Relaxed point defects in AlTaO4 (Pbcn)

Each is one defect in a periodic cell, named by the atoms that it adds and removes. Nearby atoms may have rearranged, and its site needn't be the most stable one. Unless it was free, the lattice is the bulk crystal's, which may come from another functional.

One interstitial B atom (Al16BO64Ta16, charge +1), loosely relaxed in r2SCAN:
97
Lattice="0 0 -9.5181 8.9454 0 -4.7591 0 -11.2861 0" pbc="T T T"
O 8.033 -9.178 -12.368
O 7.72 -3.547 -12.291
O 7.938 -0.644 -12.328
O 7.739 -6.325 -12.234
O 5.45 -10.744 -11.554
O 5.656 -5.015 -11.55
O 5.689 -7.783 -11.511
O 5.491 -2.132 -11.51
Ta 6.777 -9.522 -10.878
Ta 2.265 -9.429 -10.694
Al 6.642 -6.378 -10.711
Al 2.261 -6.342 -10.672
Ta 8.923 -3.77 -10.701
Ta 4.487 -3.745 -10.702
Al 4.478 -0.759 -10.697
O 7.993 -10.788 -9.993
O 3.465 -10.624 -9.852
O 3.263 -7.751 -9.897
O 3.277 -4.986 -9.867
O 7.74 -5.042 -9.888
O 3.477 -2.114 -9.902
O 7.95 -2.147 -9.922
O 7.552 -7.776 -9.725
O 1.053 -9.158 -9.158
O 1.209 -6.276 -9.151
O 5.625 -6.24 -9.154
O 1.073 -0.634 -9.208
O 1.225 -3.52 -9.143
O 5.711 -3.527 -9.135
O 5.522 -0.615 -9.139
O 5.505 -9.101 -9.028
B 6.922 -8.846 -8.898
Al 0.068 -10.565 -8.377
Al 4.453 -10.565 -8.284
Ta 0.018 -7.534 -8.323
Ta 4.421 -7.463 -8.3
Al 2.216 -4.881 -8.322
Al 6.712 -4.911 -8.329
Ta 2.244 -1.902 -8.339
Ta 6.717 -1.892 -8.349
O 7.722 -9.192 -7.763
O 3.438 -9.159 -7.513
O 7.757 -6.302 -7.506
O 3.246 -6.24 -7.475
O 3.252 -3.523 -7.532
O 7.724 -3.54 -7.532
O 3.436 -0.65 -7.496
O 7.921 -0.641 -7.538
O 1.094 -10.653 -6.815
O 5.499 -10.623 -6.759
O 1.191 -4.998 -6.774
O 5.674 -5.018 -6.777
O 1.024 -2.144 -6.78
O 5.495 -2.113 -6.763
O 5.686 -7.773 -6.744
O 1.216 -7.732 -6.731
Ta 2.242 -9.391 -5.964
Al 6.714 -6.381 -5.954
Ta 4.485 -3.746 -5.958
Ta 8.936 -3.743 -5.953
Al 0.047 -0.789 -6.008
Al 2.246 -6.352 -5.946
Al 4.474 -0.749 -5.947
Ta 6.631 -9.393 -5.809
O 7.932 -10.624 -5.174
O 7.73 -7.778 -5.198
O 7.935 -2.108 -5.167
O 3.423 -10.638 -5.112
O 3.244 -7.75 -5.127
O 3.291 -4.996 -5.112
O 7.759 -5.019 -5.122
O 3.473 -2.123 -5.15
O 0.953 -9.12 -4.37
O 5.678 -6.316 -4.394
O 1.215 -6.242 -4.403
O 1.228 -3.541 -4.373
O 5.71 -3.544 -4.385
O 1.085 -0.662 -4.433
O 5.506 -0.654 -4.405
O 5.472 -9.214 -4.312
Al 0.019 -10.611 -3.665
Al 2.266 -4.873 -3.556
Al 6.714 -4.924 -3.573
Ta 2.237 -1.916 -3.58
Ta 6.709 -1.902 -3.578
Al 4.42 -10.598 -3.545
Ta 0.15 -7.457 -3.496
Ta 4.457 -7.519 -3.53
O 3.439 -9.169 -2.766
O 3.261 -3.528 -2.759
O 3.269 -6.275 -2.724
O 3.392 -0.657 -2.718
O 1.001 -10.577 -2.066
O 1.229 -7.733 -1.961
O 1.198 -5.006 -2.022
O 1.007 -2.111 -2.008
Al 0 -0.733 -1.227

One interstitial B atom (Al16BO64Ta16, charge +2, atomic moments summing to 0.8 μB), loosely relaxed in r2SCAN:
97
Lattice="0 0 -9.5181 8.9454 0 -4.7591 0 -11.2861 0" pbc="T T T"
O 8.015 -9.182 -12.397
O 7.714 -3.548 -12.289
O 7.91 -0.617 -12.311
O 7.741 -6.345 -12.233
O 5.438 -10.748 -11.57
O 5.653 -5.026 -11.551
O 5.71 -7.811 -11.503
O 5.487 -2.131 -11.516
Ta 6.746 -9.528 -10.985
Ta 2.268 -9.445 -10.688
Al 6.637 -6.38 -10.714
Al 2.281 -6.333 -10.668
Ta 8.916 -3.762 -10.704
Ta 4.488 -3.741 -10.706
Al 4.468 -0.774 -10.696
O 7.949 -10.699 -9.969
O 3.281 -7.759 -9.89
O 7.744 -5.064 -9.895
O 3.288 -4.988 -9.861
O 3.472 -2.12 -9.897
O 7.938 -2.129 -9.925
O 3.489 -10.619 -9.85
O 7.558 -7.855 -9.696
O 1.059 -9.155 -9.153
O 1.221 -6.266 -9.153
O 1.073 -0.631 -9.21
O 5.638 -6.287 -9.147
O 1.221 -3.513 -9.146
O 5.715 -3.542 -9.14
O 5.527 -0.631 -9.146
O 5.604 -9.146 -9.04
B 6.928 -8.776 -8.801
Al 0.072 -10.573 -8.388
Al 4.477 -10.588 -8.282
Ta 0.033 -7.514 -8.347
Ta 4.389 -7.459 -8.283
Al 2.214 -4.858 -8.327
Al 6.716 -4.922 -8.332
Ta 2.238 -1.899 -8.329
Ta 6.716 -1.905 -8.338
O 7.736 -9.179 -7.739
O 3.466 -9.159 -7.53
O 7.769 -6.315 -7.514
O 3.252 -6.226 -7.478
O 3.248 -3.516 -7.529
O 7.724 -3.548 -7.533
O 3.435 -0.644 -7.494
O 7.915 -0.635 -7.544
O 1.073 -10.636 -6.807
O 5.508 -10.627 -6.752
O 5.693 -7.784 -6.762
O 1.187 -4.99 -6.776
O 5.675 -5.025 -6.779
O 1.004 -2.127 -6.78
O 5.493 -2.115 -6.759
O 1.219 -7.731 -6.74
Ta 2.237 -9.382 -5.975
Al 6.717 -6.386 -5.962
Ta 4.487 -3.747 -5.961
Ta 8.941 -3.748 -5.957
Al 0.013 -0.765 -5.997
Al 8.941 -0.74 -5.989
Al 2.24 -6.337 -5.949
Al 4.469 -0.754 -5.945
Ta 6.623 -9.398 -5.786
O 7.928 -10.63 -5.173
O 7.733 -7.784 -5.202
O 7.932 -2.11 -5.162
O 3.412 -10.631 -5.124
O 3.252 -7.741 -5.135
O 3.292 -4.994 -5.113
O 7.762 -5.027 -5.122
O 3.467 -2.122 -5.149
O 0.975 -9.114 -4.364
O 5.68 -6.328 -4.393
O 1.222 -6.236 -4.406
O 1.221 -3.537 -4.376
O 5.709 -3.544 -4.385
O 5.498 -0.653 -4.4
O 1.065 -0.648 -4.44
O 5.467 -9.22 -4.297
Al 0.03 -10.607 -3.656
Al 4.386 -10.607 -3.556
Ta 4.437 -7.513 -3.55
Al 2.27 -4.859 -3.557
Al 6.713 -4.925 -3.576
Ta 2.224 -1.917 -3.59
Ta 6.706 -1.906 -3.589
Ta 0.196 -7.45 -3.471
O 3.438 -9.164 -2.761
O 3.257 -3.52 -2.76
O 3.275 -6.273 -2.723
O 3.376 -0.654 -2.715
O 0.999 -10.577 -2.061
O 1.2 -5.015 -2.023
O 0.998 -2.114 -2.014
O 1.247 -7.734 -1.939

One interstitial B atom (Al32BO128Ta32, charge +3), loosely relaxed in r2SCAN:
193
Lattice="-8.9454 0 -9.5181 -8.9454 0 9.5181 -8.9454 11.2861 0" pbc="T T T"
Al -8.896 0.703 -8.357
Ta -15.654 9.368 -8.329
O -9.923 2.098 -7.558
O -14.621 4.97 -7.5
O -14.649 7.743 -7.517
O -18.938 10.657 -7.517
O -7.903 0.654 -6.776
O -12.25 6.265 -6.771
O -16.89 9.166 -6.765
O -12.169 3.468 -6.689
Ta -11.159 1.803 -6.157
Al -15.698 4.931 -5.971
Ta -17.912 7.538 -5.958
Al -17.887 10.538 -5.968
Al -11.268 4.918 -5.915
Ta -13.432 7.535 -5.931
O -9.991 0.652 -5.156
O -14.646 3.536 -5.188
O -18.909 9.173 -5.158
O -5.526 0.653 -5.116
O -10.148 6.224 -5.121
O -14.643 6.275 -5.117
O -14.435 9.168 -5.144
O -10.425 3.402 -4.744
O -7.983 2.165 -4.354
O -16.7 4.987 -4.397
O -12.305 5.024 -4.39
O -12.192 7.747 -4.372
O -16.69 7.771 -4.381
O -21.325 10.634 -4.385
O -16.851 10.652 -4.411
O -12.248 2.053 -4.287
Al -8.954 0.701 -3.608
Al -4.477 0.725 -3.562
B -11.181 2.732 -3.57
Ta -13.621 3.828 -3.627
Al -15.717 6.415 -3.581
Al -11.182 6.376 -3.57
Ta -20.127 9.374 -3.57
Ta -15.659 9.392 -3.569
Ta -11.181 9.386 -3.57
Al -13.409 0.702 -3.531
Ta -8.742 3.828 -3.512
O -10.114 2.053 -2.852
O -5.503 2.106 -2.753
O -14.38 2.165 -2.785
O -19.123 7.74 -2.763
O -10.172 7.747 -2.767
O -14.655 7.752 -2.776
O -18.929 10.634 -2.754
O -19.09 4.983 -2.739
O -10.058 5.024 -2.749
O -14.651 5.052 -2.719
O -14.466 10.642 -2.737
O -23.402 10.652 -2.728
O -11.938 3.401 -2.396
O -3.436 0.633 -2.007
O -12.372 0.652 -1.983
O -7.951 0.68 -2.036
O -16.653 3.532 -1.993
O -7.717 3.536 -1.95
O -12.215 6.223 -2.018
O -16.717 6.285 -2.012
O -7.721 6.274 -2.022
O -21.345 9.173 -1.981
O -16.879 9.16 -1.999
O -12.406 9.151 -1.997
Ta -6.688 1.838 -1.177
Ta -15.667 1.902 -1.175
Al -20.13 4.897 -1.178
Al -15.682 4.927 -1.17
Al -11.095 4.918 -1.224
Al -6.665 4.931 -1.168
Ta -22.341 7.538 -1.181
Ta -17.916 7.53 -1.174
Ta -13.414 7.518 -1.207
Ta -8.931 7.535 -1.208
Al -22.367 10.538 -1.171
Al -17.873 10.515 -1.209
Al -13.406 10.517 -1.197
Ta -11.204 1.803 -0.982
O -9.961 0.582 -0.357
O -5.516 0.602 -0.363
O -1.02 0.644 -0.37
O -14.46 0.654 -0.363
O -19.109 3.516 -0.373
O -14.617 3.547 -0.403
O -10.194 3.468 -0.45
O -5.69 3.508 -0.387
O -14.617 6.286 -0.365
O -10.113 6.266 -0.368
O -14.42 9.147 -0.387
O -23.363 9.166 -0.375
O -18.904 9.162 -0.386
O -9.947 9.163 -0.391
O -19.086 6.255 -0.334
O -5.65 6.279 -0.348
O -12.205 4.935 0.292
O -25.78 10.634 0.348
O -16.838 10.633 0.349
O -16.858 2.124 0.39
O -12.44 2.099 0.417
O -7.932 2.091 0.38
O -3.455 2.08 0.418
O -21.162 4.964 0.392
O -16.691 5.021 0.373
O -7.742 4.97 0.361
O -21.131 7.74 0.4
O -12.184 7.729 0.367
O -7.715 7.743 0.378
O -16.671 7.754 0.388
O -12.381 10.622 0.365
O -21.316 10.657 0.378
Al -13.467 0.704 1.217
Al -8.922 0.695 1.2
Al -4.496 0.695 1.179
Ta -8.924 3.718 1.207
Ta -4.494 3.718 1.172
Ta -17.879 3.786 1.172
Ta -13.43 3.787 1.207
Al -20.135 6.355 1.214
Al -15.655 6.405 1.19
Al -11.174 6.354 1.165
Al -6.709 6.373 1.19
Ta -20.132 9.371 1.203
Ta -15.654 9.373 1.189
Ta -11.177 9.37 1.176
O -14.45 2.124 1.989
O -9.963 2.08 1.961
O -5.485 2.09 1.999
O -14.618 5.021 2.006
O -10.146 4.964 1.987
O -19.125 7.729 2.012
O -10.178 7.74 1.979
O -14.638 7.754 1.991
O -23.418 10.634 2.03
O -18.927 10.622 2.014
O -14.47 10.632 2.03
O -19.104 4.935 2.086
O -12.398 0.645 2.748
O -7.902 0.603 2.742
O -3.457 0.582 2.736
O -16.692 6.286 2.744
O -12.223 6.254 2.713
O -7.768 6.278 2.727
O -16.692 3.546 2.782
O -12.2 3.516 2.752
O -7.727 3.507 2.766
O -16.888 9.147 2.766
O -21.362 9.164 2.77
O -12.404 9.162 2.765
Al -15.626 4.926 3.549
Ta -6.729 1.838 3.557
Ta -15.642 1.902 3.554
Ta -11.183 1.877 3.571
Al -11.179 4.896 3.557
Ta -17.894 7.518 3.586
Ta -13.392 7.53 3.553
Al -22.368 10.543 3.579
Al -17.902 10.517 3.576
Al -13.436 10.515 3.588
O -9.982 0.633 4.386
O -5.467 0.68 4.415
O -14.655 3.532 4.372
O -10.17 3.515 4.361
O -14.592 6.285 4.391
O -10.146 6.27 4.385
O -18.902 9.151 4.376
O -14.429 9.16 4.378
O -12.411 2.105 5.149
O -7.915 2.106 5.132
O -12.219 4.983 5.118
O -16.657 5.052 5.098
O -12.186 7.74 5.142
O -21.329 10.64 5.129
O -16.841 10.643 5.116
O -16.653 7.751 5.155
Al -8.941 0.725 5.941
Ta -8.962 3.738 5.946
Al -11.182 6.361 5.949
Ta -15.649 9.392 5.948
Ta -13.402 3.738 5.95
Al -15.591 6.415 5.96
O -9.952 2.104 6.749
O -14.608 4.988 6.776
O -14.62 7.771 6.761
O -18.925 10.639 6.768
O -7.892 0.653 7.495
O -12.193 3.514 7.536
O -12.218 6.269 7.513
O -16.874 9.168 7.523
Ta -11.18 1.877 8.326
Al -17.886 10.542 8.318
